Relaxed structures from a DFT study of an adatom of Cl on free-standing monolayer 1T-SnS2

They can include metastable forms and reference structures, such as a clean host or a free molecule. Learned potentials proposed many of the starting structures, and made any amorphous part.

A slab (ClS72Sn36, charge -1), relaxed in HSE06:
109
Lattice="21.9573 0 0 -10.9787 19.0156 0 0 0 19" pbc="T T F"
S 5.528 1.076 6.567
S 9.162 1.059 6.58
S 12.796 1.06 6.58
S 16.429 1.076 6.567
S 0 4.189 6.602
S 7.336 4.236 6.583
S 10.979 4.229 6.588
S 14.622 4.236 6.583
S 3.696 4.25 6.567
S 18.262 4.251 6.567
S -1.826 7.395 6.573
S 1.827 7.395 6.573
S 5.498 7.405 6.579
S 9.151 7.394 6.588
S 12.806 7.394 6.588
S 16.46 7.405 6.58
S 10.979 10.546 6.583
S -3.658 10.566 6.581
S 0 10.567 6.581
S 3.658 10.566 6.58
S 7.316 10.553 6.579
S 14.643 10.553 6.579
S -5.488 13.737 6.572
S -1.828 13.733 6.581
S 1.828 13.733 6.581
S 5.488 13.737 6.572
S 9.146 13.691 6.566
S 12.811 13.691 6.567
S -7.352 16.923 6.601
S -3.661 16.901 6.572
S 0 16.902 6.581
S 3.662 16.901 6.572
S 7.352 16.923 6.601
S 1.839 1.062 6.676
S 20.118 1.063 6.676
S 10.979 16.894 6.676
Sn 7.313 0.009 8.017
Sn 10.979 0.002 8.031
Sn 14.645 0.009 8.017
Sn 3.625 0.069 7.989
Sn 18.333 0.068 7.989
Sn 1.871 3.106 7.988
Sn 20.086 3.106 7.988
Sn 5.5 3.176 8.028
Sn 9.151 3.17 8.037
Sn 12.807 3.17 8.037
Sn 16.458 3.176 8.028
Sn 0 6.305 8.019
Sn 3.664 6.329 8.016
Sn 7.321 6.341 8.038
Sn 10.979 6.339 8.043
Sn 14.637 6.341 8.037
Sn 18.294 6.329 8.017
Sn -5.49 9.508 8.03
Sn -1.828 9.499 8.026
Sn 1.828 9.499 8.027
Sn 5.491 9.508 8.029
Sn 9.148 9.507 8.037
Sn 12.809 9.507 8.036
Sn -3.667 12.684 8.027
Sn 0 12.678 8.034
Sn 3.667 12.684 8.026
Sn 7.33 12.68 8.016
Sn 10.979 12.666 8.028
Sn 14.628 12.68 8.016
Sn 9.225 15.844 7.987
Sn 12.733 15.843 7.987
Sn -5.519 15.864 8.017
Sn -1.838 15.85 8.026
Sn 1.839 15.85 8.026
Sn 5.519 15.864 8.018
S -1.842 5.256 9.448
S 1.843 5.256 9.448
S -7.348 14.793 9.447
S 7.349 14.793 9.447
S -5.505 17.983 9.448
S 5.506 17.984 9.448
S 3.708 2.142 9.513
S 7.334 2.12 9.482
S 10.979 2.114 9.487
S 14.624 2.12 9.483
S 18.249 2.142 9.513
S 5.502 5.292 9.483
S 9.153 5.285 9.49
S 12.805 5.285 9.49
S 16.456 5.292 9.483
S -3.659 8.447 9.474
S 0 8.437 9.471
S 3.659 8.447 9.473
S 10.979 8.448 9.489
S 7.319 8.453 9.487
S 14.638 8.453 9.487
S -5.494 11.625 9.473
S -1.832 11.62 9.476
S 1.833 11.62 9.476
S 5.494 11.625 9.473
S 9.147 11.606 9.482
S 12.811 11.606 9.482
S 10.979 14.735 9.512
S -3.673 14.799 9.471
S 0 14.794 9.476
S 3.673 14.798 9.471
S -1.835 17.962 9.474
S 1.835 17.961 9.474
S 0.001 2.381 9.734
S -8.916 17.825 9.735
S 8.918 17.826 9.734
Sn 0.001 0 10.085
Cl 0.001 0.001 12.434

A slab (ClS72Sn36, charge -2, net moment 1 μB), relaxed in r2SCAN+rVV10:
109
Lattice="21.931 0 0 -10.9655 18.9928 0 0 0 19" pbc="T T F"
S 5.501 1.077 6.589
S 9.155 1.064 6.59
S 12.777 1.064 6.589
S 16.431 1.077 6.588
S 0.001 4.178 6.617
S 3.684 4.224 6.588
S 7.322 4.226 6.6
S 10.966 4.212 6.601
S 14.611 4.226 6.6
S 18.248 4.224 6.588
S -1.816 7.387 6.577
S 1.818 7.387 6.577
S 5.5 7.395 6.59
S 9.131 7.39 6.601
S 12.801 7.39 6.601
S 16.432 7.395 6.589
S 0.001 10.538 6.577
S 7.311 10.532 6.59
S 10.966 10.539 6.601
S 14.621 10.532 6.59
S -3.655 10.551 6.582
S 3.656 10.551 6.583
S -5.476 13.726 6.578
S -1.839 13.723 6.578
S 1.84 13.723 6.578
S 5.477 13.725 6.578
S 9.149 13.69 6.589
S 12.783 13.69 6.589
S -7.346 16.903 6.618
S -3.659 16.872 6.578
S 0 16.882 6.583
S 3.66 16.872 6.577
S 7.347 16.903 6.617
S 1.79 1.033 6.749
S 20.143 1.032 6.749
S 10.966 16.926 6.749
Sn 7.304 0.005 8.047
Sn 14.629 0.005 8.046
Sn 3.617 0.058 8.038
Sn 18.315 0.058 8.038
Sn 1.859 3.102 8.037
Sn 20.073 3.102 8.037
Sn 0.001 6.299 8.043
Sn 3.657 6.322 8.046
Sn 18.275 6.321 8.045
Sn -1.825 9.489 8.045
Sn 1.826 9.489 8.045
Sn -3.66 12.667 8.045
Sn 0.001 12.661 8.049
Sn 3.661 12.667 8.045
Sn 7.319 12.665 8.047
Sn 14.613 12.665 8.047
Sn -5.509 15.842 8.044
Sn -1.835 15.829 8.045
Sn 1.836 15.829 8.045
Sn 5.51 15.842 8.044
Sn 9.208 15.831 8.038
Sn 12.724 15.831 8.038
Sn 10.966 -0.002 8.055
Sn 5.488 3.168 8.067
Sn 9.139 3.165 8.067
Sn 12.793 3.164 8.067
Sn 16.444 3.168 8.066
Sn 7.311 6.331 8.067
Sn 10.966 6.33 8.073
Sn 14.621 6.331 8.067
Sn -5.481 9.497 8.055
Sn 5.482 9.497 8.055
Sn 9.138 9.495 8.067
Sn 12.794 9.495 8.067
Sn 10.966 12.656 8.067
S 7.323 2.122 9.532
S 10.966 2.108 9.53
S 14.609 2.121 9.531
S -1.829 5.253 9.5
S 1.83 5.253 9.5
S 5.5 5.28 9.532
S 9.132 5.271 9.538
S 12.801 5.271 9.538
S 16.433 5.28 9.531
S 0 8.428 9.508
S 7.309 8.442 9.531
S 10.966 8.449 9.538
S 14.623 8.442 9.53
S -3.651 8.451 9.516
S 3.652 8.451 9.516
S -5.471 11.604 9.516
S -1.841 11.598 9.512
S 1.842 11.598 9.512
S 5.472 11.604 9.516
S 9.142 11.59 9.532
S 12.79 11.59 9.532
S -7.331 14.781 9.501
S -3.665 14.778 9.508
S 0.001 14.788 9.512
S 3.667 14.778 9.508
S 7.332 14.781 9.501
S -1.82 17.929 9.516
S 1.821 17.929 9.516
S -5.501 17.951 9.501
S 5.502 17.951 9.5
S 3.698 2.134 9.572
S 18.234 2.135 9.571
S 10.966 14.723 9.572
S 0.001 2.411 9.804
S -8.878 17.787 9.804
S 8.878 17.787 9.804
Sn 0 0 10.044
Cl 0.001 0 12.423

A slab (ClS72Sn36, charge +1), relaxed in HSE06:
109
Lattice="21.9573 0 0 -10.9787 19.0156 0 0 0 19" pbc="T T F"
S 1.893 1.087 7.047
S 9.155 13.663 7.047
S 5.514 1.057 7.084
S 9.158 1.054 7.093
S 12.801 1.055 7.094
S 16.418 1.085 7.058
S 0.004 4.213 7.11
S 3.678 4.235 7.088
S 7.331 4.224 7.09
S 10.983 4.223 7.093
S 14.636 4.233 7.094
S 18.308 4.211 7.113
S -1.822 7.386 7.108
S 1.836 7.39 7.103
S 5.497 7.39 7.094
S 9.156 7.385 7.09
S 12.815 7.388 7.093
S 16.478 7.388 7.103
S 7.32 10.544 7.088
S 10.991 10.543 7.084
S -3.65 10.558 7.102
S 0.008 10.56 7.106
S 3.667 10.561 7.103
S 14.647 10.559 7.096
S -5.483 13.73 7.098
S -1.82 13.728 7.102
S 1.842 13.732 7.108
S 5.502 13.736 7.11
S 12.81 13.735 7.099
S -7.319 16.901 7.099
S -3.651 16.898 7.096
S 0.011 16.898 7.103
S 3.677 16.902 7.113
S 20.133 1.008 7.17
S 7.364 16.922 7.17
S 10.948 16.921 7.161
Sn 3.716 0.001 8.536
Sn 0.149 0.077 8.496
Sn 18.164 0.078 8.505
Sn 1.866 3.205 8.543
Sn 5.512 3.174 8.54
Sn 9.156 3.167 8.547
Sn 12.801 3.174 8.547
Sn 3.674 6.345 8.549
Sn 7.329 6.333 8.546
Sn 10.984 6.333 8.547
Sn 5.491 9.492 8.549
Sn 9.156 9.486 8.54
Sn 12.822 9.492 8.544
Sn 7.307 12.628 8.543
Sn 11.006 12.628 8.536
Sn -7.302 12.666 8.546
Sn 9.157 15.679 8.496
Sn -5.471 15.838 8.546
Sn -3.639 19.012 8.544
Sn 14.597 0.001 8.551
Sn -1.821 3.183 8.574
Sn 16.447 3.205 8.551
Sn -3.653 6.345 8.559
Sn 0.009 6.345 8.557
Sn 14.639 6.345 8.551
Sn -5.479 9.505 8.55
Sn -1.822 9.507 8.558
Sn 1.835 9.505 8.555
Sn -3.648 12.671 8.552
Sn 0.005 12.671 8.558
Sn 3.658 12.666 8.557
Sn -9.125 15.833 8.559
Sn -1.822 15.839 8.55
Sn 1.828 15.837 8.559
Sn 5.482 15.832 8.573
Sn -0.005 19.012 8.55
S 0.032 2.108 9.999
S 3.672 2.109 9.984
S 7.327 2.108 9.995
S 10.984 2.109 10
S 14.642 2.111 9.994
S 18.285 2.109 10.004
S -1.821 5.278 10.016
S 1.842 5.285 10.006
S 5.498 5.278 9.997
S 9.156 5.278 9.997
S 12.814 5.28 10
S 16.471 5.286 10.009
S -3.652 8.449 10.008
S 0.007 8.448 10.01
S 3.666 8.447 10.005
S 7.327 8.446 9.997
S 10.987 8.447 9.995
S 14.647 8.45 10.002
S -5.482 11.618 10.002
S -1.824 11.617 10.008
S 1.836 11.616 10.01
S 5.494 11.609 10.006
S 9.158 11.612 9.984
S 12.821 11.611 9.998
S -7.311 14.786 10.003
S -3.653 14.785 10.002
S 0.006 14.785 10.008
S 3.667 14.785 10.016
S 7.34 14.765 9.999
S 10.978 14.766 9.992
S -9.128 17.972 9.992
S -5.474 17.954 9.997
S -1.824 17.953 10.002
S 1.828 17.954 10.009
S 5.487 17.972 10.004
S 9.16 17.953 9.964
Cl 9.173 17.946 11.953

A slab (ClS72Sn36, net moment 1 μB), relaxed in HSE06:
109
Lattice="21.9573 0 0 -10.9787 19.0156 0 0 0 19" pbc="T T F"
S 9.127 1.051 6.535
S 12.801 1.06 6.522
S 16.47 1.084 6.526
S 7.302 4.214 6.538
S 10.966 4.222 6.53
S 14.623 4.235 6.532
S 18.268 4.259 6.533
S -1.824 7.391 6.546
S 5.474 7.378 6.533
S 9.14 7.384 6.529
S 12.802 7.39 6.535
S 16.46 7.405 6.538
S 10.98 10.545 6.533
S -3.66 10.566 6.539
S 0.002 10.565 6.535
S 3.66 10.566 6.526
S 7.319 10.555 6.521
S 14.642 10.553 6.54
S -1.83 13.737 6.537
S 1.836 13.738 6.525
S 9.173 13.718 6.529
S 12.822 13.69 6.538
S 5.506 13.751 6.518
S 0 16.903 6.528
S 3.682 16.908 6.517
S 5.434 1.051 6.578
S 0.025 4.19 6.628
S 3.629 4.181 6.577
S 1.821 7.383 6.553
S -5.491 13.742 6.55
S -7.341 16.942 6.632
S -3.675 16.901 6.556
S 7.393 16.943 6.572
S 1.809 1.048 6.655
S 20.197 1.086 6.687
S 11.037 16.942 6.693
Sn 14.657 0.008 7.962
Sn 18.354 0.074 7.963
Sn 20.058 3.148 7.973
Sn 5.491 3.171 8.007
Sn 9.145 3.165 7.982
Sn 12.801 3.168 7.979
Sn 16.447 3.181 7.987
Sn -0.012 6.34 8.018
Sn 3.653 6.346 7.999
Sn 7.314 6.336 7.98
Sn 10.971 6.333 7.985
Sn 14.628 6.34 7.989
Sn 18.282 6.344 7.988
Sn -1.83 9.511 7.987
Sn 1.832 9.516 7.986
Sn 5.49 9.515 7.973
Sn 9.144 9.5 7.978
Sn 12.805 9.497 7.99
Sn 16.464 9.505 7.991
Sn -3.658 12.677 7.989
Sn 0.009 12.683 7.983
Sn 3.676 12.692 7.969
Sn 7.335 12.686 7.963
Sn 10.979 12.651 7.99
Sn 14.635 12.66 7.992
Sn -5.495 15.837 8.022
Sn -1.823 15.845 7.989
Sn 12.752 15.796 7.979
Sn 1.851 15.853 7.971
Sn 5.531 15.87 7.974
Sn 9.241 15.852 7.969
Sn -3.657 19.006 8.002
Sn 0.008 19.012 7.976
Sn 3.661 0.001 8.099
Sn 1.833 3.171 8.099
S 7.317 2.107 9.444
S 10.97 2.107 9.428
S 14.621 2.116 9.429
S -1.85 5.268 9.437
S 5.483 5.283 9.443
S 9.136 5.274 9.433
S 12.794 5.277 9.435
S 16.449 5.291 9.442
S 7.309 8.445 9.426
S 10.967 8.439 9.435
S 14.632 8.446 9.443
S -3.659 8.453 9.439
S 0 8.462 9.446
S 3.664 8.463 9.435
S -5.487 11.619 9.441
S -1.823 11.625 9.434
S 1.842 11.631 9.426
S 5.499 11.631 9.416
S 9.142 11.601 9.43
S 12.807 11.596 9.445
S -7.342 14.779 9.441
S -3.651 14.785 9.449
S 0.016 14.795 9.428
S 3.683 14.804 9.417
S 7.357 14.797 9.405
S -1.817 17.957 9.438
S 1.845 17.963 9.417
S 5.516 17.99 9.404
S 3.672 2.119 9.518
S 18.251 2.146 9.48
S 1.84 5.313 9.486
S 10.983 14.728 9.487
S -5.459 17.955 9.488
S 0.001 2.37 9.744
S -8.926 17.832 9.748
S 8.918 17.828 9.729
Sn 10.964 19.007 10.158
Cl 10.969 19.013 12.483

A slab (ClS72Sn36, net moment 1 μB), relaxed in HSE06:
109
Lattice="21.9573 0 0 -10.9787 19.0156 0 0 0 19" pbc="T T F"
S 1.896 1.094 7.046
S 16.404 1.094 7.046
S 9.15 13.657 7.049
S 5.51 1.053 7.092
S 9.15 1.06 7.102
S 12.79 1.053 7.093
S 0.013 4.227 7.101
S 3.667 4.245 7.092
S 7.332 4.233 7.102
S 10.968 4.233 7.102
S 14.632 4.246 7.092
S 18.287 4.227 7.101
S -1.829 7.394 7.104
S 1.831 7.389 7.103
S 5.494 7.394 7.103
S 9.15 7.382 7.103
S 12.806 7.394 7.102
S 16.469 7.388 7.103
S 7.307 10.549 7.095
S 10.993 10.549 7.095
S -3.652 10.569 7.105
S -0.006 10.569 7.105
S 3.667 10.569 7.105
S 14.633 10.569 7.105
S -5.49 13.735 7.106
S -1.829 13.726 7.106
S 1.833 13.735 7.107
S 5.496 13.723 7.105
S 12.804 13.723 7.105
S -7.312 16.912 7.103
S -3.665 16.906 7.104
S 0.008 16.906 7.104
S 3.655 16.912 7.104
S 20.128 0.997 7.15
S 7.373 16.933 7.154
S 10.927 16.932 7.153
Sn 3.708 0.005 8.544
Sn 14.591 0.005 8.545
Sn 0.144 0.083 8.489
Sn 18.155 0.084 8.489
Sn 1.858 3.209 8.543
Sn 16.441 3.209 8.543
Sn 7.3 12.633 8.548
Sn 11 12.633 8.548
Sn 9.15 15.679 8.492
Sn 7.332 0.001 8.555
Sn 10.967 0.001 8.555
Sn -1.829 3.181 8.561
Sn 5.504 3.177 8.552
Sn 9.15 3.172 8.559
Sn 12.796 3.178 8.552
Sn -3.659 6.347 8.553
Sn 0.001 6.347 8.553
Sn 3.667 6.349 8.555
Sn 7.322 6.338 8.56
Sn 10.978 6.338 8.56
Sn 14.632 6.349 8.555
Sn -5.486 9.509 8.556
Sn -1.829 9.511 8.558
Sn 1.829 9.509 8.556
Sn 5.485 9.497 8.557
Sn 9.15 9.492 8.555
Sn 12.815 9.497 8.557
Sn -7.312 12.673 8.556
Sn -3.656 12.676 8.559
Sn -0.001 12.676 8.559
Sn 3.654 12.673 8.557
Sn -9.138 15.841 8.565
Sn -5.482 15.843 8.555
Sn -1.829 15.844 8.556
Sn 1.824 15.843 8.556
Sn 5.481 15.841 8.565
S 0.039 2.107 9.998
S 3.656 2.111 9.992
S 7.329 2.109 10.009
S 10.971 2.109 10.009
S 14.643 2.111 9.992
S 18.261 2.107 9.998
S -1.829 5.291 10.01
S 1.834 5.29 10.008
S 5.491 5.292 10.009
S 9.15 5.282 10.011
S 12.809 5.292 10.009
S 16.466 5.29 10.008
S -3.652 8.447 10.009
S -0.006 8.447 10.009
S 3.665 8.448 10.012
S 7.312 8.445 10.011
S 10.988 8.445 10.011
S 14.635 8.448 10.012
S -5.488 11.629 10.011
S -1.829 11.621 10.011
S 1.831 11.629 10.011
S 5.485 11.614 10.011
S 9.15 11.625 9.995
S 12.815 11.614 10.011
S -7.311 14.786 10.013
S -3.665 14.787 10.01
S 0.008 14.787 10.011
S 3.653 14.786 10.014
S 7.346 14.76 10.001
S 10.955 14.76 10.001
S -9.135 17.997 9.999
S -5.48 17.959 10.009
S -1.829 17.966 10.011
S 1.823 17.959 10.009
S 5.478 17.998 9.999
S 9.15 17.961 9.96
Cl 9.152 17.972 11.954

A slab (ClS72Sn36, charge -1), relaxed in HSE06:
109
Lattice="21.9573 0 0 -10.9787 19.0156 0 0 0 19" pbc="T T F"
S 5.457 1.048 7.03
S 16.482 1.049 7.027
S 9.132 1.057 7.007
S 12.806 1.057 7.005
S -0.009 4.236 7.03
S 3.644 4.231 7.013
S 7.303 4.227 7.006
S 10.969 4.231 7.002
S 14.636 4.227 7.005
S 18.296 4.231 7.013
S -1.837 7.402 7.005
S 1.819 7.402 7.005
S 5.477 7.402 7.001
S 9.14 7.409 7.007
S 12.8 7.409 7.007
S 16.463 7.403 7.002
S -3.666 10.57 7.007
S -0.009 10.57 7.001
S 3.648 10.57 7.005
S 7.307 10.575 7.013
S 10.97 10.596 7.03
S 14.634 10.576 7.017
S -5.493 13.736 7.035
S -1.838 13.736 7.007
S 1.82 13.736 7.005
S 5.476 13.736 7.03
S -3.672 16.901 7.017
S -0.009 16.903 7.002
S 3.655 16.902 7.013
S 1.773 1.07 7.056
S 20.166 1.069 7.055
S 9.109 13.776 7.056
S 12.831 13.776 7.059
S -7.344 16.862 7.059
S 7.327 16.863 7.055
S 10.971 16.907 7.158
Sn 10.97 0.002 8.451
Sn 1.819 3.167 8.486
Sn 5.468 3.17 8.468
Sn 9.136 3.172 8.452
Sn 12.803 3.172 8.45
Sn 16.471 3.17 8.465
Sn 20.121 3.167 8.487
Sn -0.009 6.342 8.463
Sn 3.649 6.341 8.455
Sn 7.308 6.345 8.451
Sn 10.97 6.348 8.452
Sn 14.632 6.345 8.451
Sn 18.29 6.341 8.455
Sn -1.84 9.513 8.452
Sn 1.822 9.513 8.451
Sn 5.482 9.515 8.455
Sn 9.138 9.526 8.468
Sn 12.802 9.526 8.469
Sn 16.458 9.516 8.458
Sn -3.67 12.683 8.467
Sn -0.009 12.684 8.452
Sn 3.653 12.683 8.463
Sn 7.316 12.688 8.486
Sn 10.97 12.713 8.488
Sn 14.624 12.688 8.491
Sn -5.505 15.853 8.491
Sn -1.841 15.851 8.458
Sn 1.824 15.852 8.455
Sn 5.488 15.853 8.487
Sn -7.355 19.005 8.487
Sn -3.678 19.012 8.469
Sn 3.661 19.013 8.465
Sn 7.338 19.005 8.485
Sn 21.949 0.006 8.601
Sn 9.14 15.851 8.601
Sn 12.801 15.851 8.606
S 7.317 2.122 9.907
S 10.971 2.12 9.898
S 14.624 2.121 9.905
S 18.275 2.149 9.93
S 3.665 2.15 9.931
S -1.844 5.303 9.916
S 1.825 5.302 9.915
S 5.486 5.296 9.904
S 9.141 5.286 9.898
S 12.799 5.286 9.898
S 16.453 5.295 9.904
S 7.306 8.447 9.904
S 10.97 8.449 9.907
S 14.634 8.446 9.906
S -3.667 8.456 9.903
S -0.009 8.462 9.903
S 3.65 8.457 9.901
S -5.487 11.613 9.92
S -1.833 11.623 9.905
S 1.816 11.623 9.903
S 5.47 11.614 9.916
S 9.119 11.598 9.932
S 12.82 11.597 9.934
S -3.652 14.792 9.92
S -0.008 14.794 9.903
S 3.635 14.792 9.916
S -5.463 17.962 9.934
S -1.827 17.966 9.906
S 1.812 17.966 9.904
S 5.447 17.962 9.93
S -0.01 2.165 9.976
S 10.969 14.72 10.008
S -7.287 14.772 9.981
S 7.269 14.773 9.976
S -9.094 18.003 10.008
S 9.076 18.002 10.006
Cl 10.97 16.908 11.999

A slab (ClS72Sn36, charge +1), relaxed in rev-vdW-DF2:
109
Lattice="22.0974 0 0 -11.0487 19.1369 0 0 0 19" pbc="T T F"
S 1.903 1.099 7.02
S 16.511 1.099 7.022
S 9.207 13.749 7.022
S 20.256 1.026 7.127
S 5.542 1.067 7.064
S 9.208 1.065 7.07
S 12.873 1.067 7.066
S -0.001 4.245 7.077
S 18.416 4.244 7.077
S 3.695 4.266 7.063
S 7.371 4.255 7.067
S 11.044 4.255 7.068
S 14.719 4.265 7.064
S -1.841 7.437 7.071
S 1.842 7.441 7.071
S 5.527 7.442 7.068
S 9.207 7.437 7.067
S 12.888 7.441 7.068
S 16.573 7.44 7.07
S -3.683 10.632 7.068
S 0.001 10.633 7.069
S 3.686 10.634 7.073
S 7.361 10.616 7.065
S 11.054 10.615 7.064
S 14.729 10.633 7.071
S -5.529 13.825 7.074
S -1.841 13.823 7.071
S 1.847 13.825 7.076
S 5.531 13.828 7.082
S 12.884 13.827 7.079
S -7.373 17.014 7.079
S -3.684 17.012 7.073
S 0.003 17.012 7.075
S 3.692 17.014 7.083
S 7.399 17.029 7.131
S 11.017 17.028 7.128
Sn 0.142 0.083 8.492
Sn 18.272 0.084 8.494
Sn 9.209 15.781 8.495
Sn 3.732 0.005 8.552
Sn 7.379 0.001 8.558
Sn 11.036 0.001 8.559
Sn 14.683 0.005 8.555
Sn -1.841 3.209 8.573
Sn 1.87 3.23 8.551
Sn 5.539 3.198 8.553
Sn 9.207 3.192 8.558
Sn 12.875 3.198 8.554
Sn 16.545 3.23 8.552
Sn -3.684 6.391 8.557
Sn 0.001 6.391 8.557
Sn 3.69 6.39 8.556
Sn 7.368 6.378 8.557
Sn 11.047 6.378 8.557
Sn 14.725 6.39 8.556
Sn -5.521 9.57 8.553
Sn -1.841 9.573 8.554
Sn 1.839 9.57 8.555
Sn 5.519 9.557 8.558
Sn 9.207 9.551 8.553
Sn 12.896 9.557 8.556
Sn 7.345 12.713 8.555
Sn 11.07 12.713 8.553
Sn -7.356 12.751 8.559
Sn -3.679 12.756 8.556
Sn -0.003 12.756 8.557
Sn 3.674 12.752 8.562
Sn -9.19 15.938 8.575
Sn -5.514 15.943 8.56
Sn -1.841 15.945 8.557
Sn 1.832 15.943 8.563
Sn 5.509 15.938 8.579
S 0.02 2.124 10.035
S 3.685 2.128 10.03
S 7.366 2.126 10.043
S 11.048 2.127 10.043
S 14.73 2.129 10.032
S 18.395 2.125 10.036
S -1.841 5.318 10.05
S 1.844 5.324 10.045
S 5.524 5.317 10.042
S 9.207 5.316 10.043
S 12.891 5.317 10.042
S 16.571 5.325 10.045
S -3.681 8.508 10.042
S -0.002 8.508 10.042
S 3.68 8.507 10.045
S 7.365 8.505 10.042
S 11.05 8.505 10.042
S 14.735 8.507 10.044
S -5.521 11.695 10.043
S -1.842 11.694 10.042
S 1.838 11.695 10.045
S 5.519 11.688 10.049
S 9.208 11.692 10.032
S 12.897 11.688 10.047
S -3.682 14.882 10.045
S -0.001 14.882 10.046
S 7.38 14.868 10.039
S 11.037 14.868 10.038
S -9.2 18.093 10.036
S -5.516 18.072 10.047
S -1.842 18.071 10.047
S 1.833 18.073 10.05
S 5.518 18.094 10.039
S 9.209 18.075 9.962
S -7.364 14.883 10.053
S 3.682 14.884 10.056
Cl 9.22 18.084 11.98

A slab (ClS72Sn36, net moment 1 μB), relaxed in rev-vdW-DF2:
109
Lattice="22.0974 0 0 -11.0487 19.1369 0 0 0 19" pbc="T T F"
S 1.845 1.072 7.03
S 5.527 1.066 7.019
S 9.207 1.064 7.018
S 12.886 1.063 7.018
S 16.551 1.076 6.998
S 20.304 1.074 7.042
S 0 4.253 7.047
S 3.68 4.256 7.034
S 7.363 4.255 7.025
S 11.046 4.254 7.018
S 14.731 4.256 7.019
S 18.42 4.255 7.03
S -1.837 7.442 7.033
S 1.842 7.443 7.04
S 5.522 7.443 7.034
S 9.204 7.443 7.024
S 12.889 7.442 7.017
S 16.577 7.443 7.021
S -3.678 10.63 7.023
S 0.004 10.63 7.033
S 3.682 10.631 7.04
S 7.361 10.632 7.033
S 11.048 10.628 7.018
S 14.734 10.63 7.015
S -5.519 13.818 7.016
S -1.837 13.818 7.023
S 1.844 13.817 7.033
S 5.523 13.821 7.046
S 9.201 13.814 7.028
S 12.897 13.825 7.016
S -7.366 17.003 7.017
S -3.68 17.009 7.015
S 0.001 17.007 7.022
S 3.683 17.004 7.029
S 7.381 16.964 7.041
S 11.036 17.018 7.072
Sn 18.35 0.037 8.449
Sn 0.042 0.021 8.535
Sn 7.367 -0.001 8.502
Sn 11.042 -0.002 8.504
Sn -1.842 3.193 8.534
Sn 1.847 3.197 8.529
Sn 5.525 3.19 8.512
Sn 9.206 3.19 8.505
Sn 12.887 3.192 8.503
Sn 16.568 3.21 8.511
Sn -3.682 6.382 8.512
Sn 0.001 6.381 8.526
Sn 3.685 6.381 8.522
Sn 7.366 6.379 8.514
Sn 11.048 6.38 8.505
Sn 14.73 6.386 8.504
Sn -5.523 9.569 8.504
Sn -1.84 9.569 8.514
Sn 1.842 9.568 8.523
Sn 5.524 9.566 8.522
Sn 9.207 9.567 8.511
Sn 12.892 9.568 8.501
Sn 7.362 12.749 8.527
Sn -7.363 12.756 8.497
Sn -3.681 12.757 8.505
Sn 0 12.757 8.515
Sn 3.682 12.756 8.527
Sn 11.055 12.751 8.5
Sn -9.198 15.942 8.518
Sn -5.521 15.945 8.498
Sn -1.841 15.946 8.504
Sn 1.839 15.944 8.513
Sn 5.521 15.946 8.532
Sn 9.209 15.9 8.533
Sn -7.357 19.134 8.501
Sn 3.662 19.131 8.51
S 0.008 2.133 10.024
S 3.692 2.125 9.997
S 7.368 2.123 9.99
S 11.047 2.127 9.987
S 14.728 2.128 9.983
S 18.393 2.149 9.994
S -1.846 5.322 10.009
S 1.847 5.319 10.012
S 5.529 5.315 10
S 9.21 5.314 9.992
S 12.889 5.317 9.987
S 16.565 5.329 9.995
S -3.685 8.508 9.995
S -0.002 8.509 10.006
S 3.684 8.505 10.008
S 7.369 8.503 10
S 11.052 8.505 9.989
S 14.73 8.51 9.988
S -5.525 11.695 9.987
S -1.844 11.696 9.996
S 1.838 11.695 10.007
S 5.525 11.689 10.012
S 9.213 11.688 9.995
S 12.896 11.691 9.985
S -7.356 14.878 9.99
S -3.683 14.884 9.987
S -0.004 14.885 9.996
S 3.676 14.885 10.009
S 7.364 14.874 10.022
S 11.065 14.854 10.002
S -9.173 18.074 10.003
S -5.518 18.07 9.985
S -1.846 18.073 9.988
S 1.827 18.075 9.994
S 5.494 18.08 9.993
S 9.172 18.094 10.039
Cl 10.184 17.51 12.002
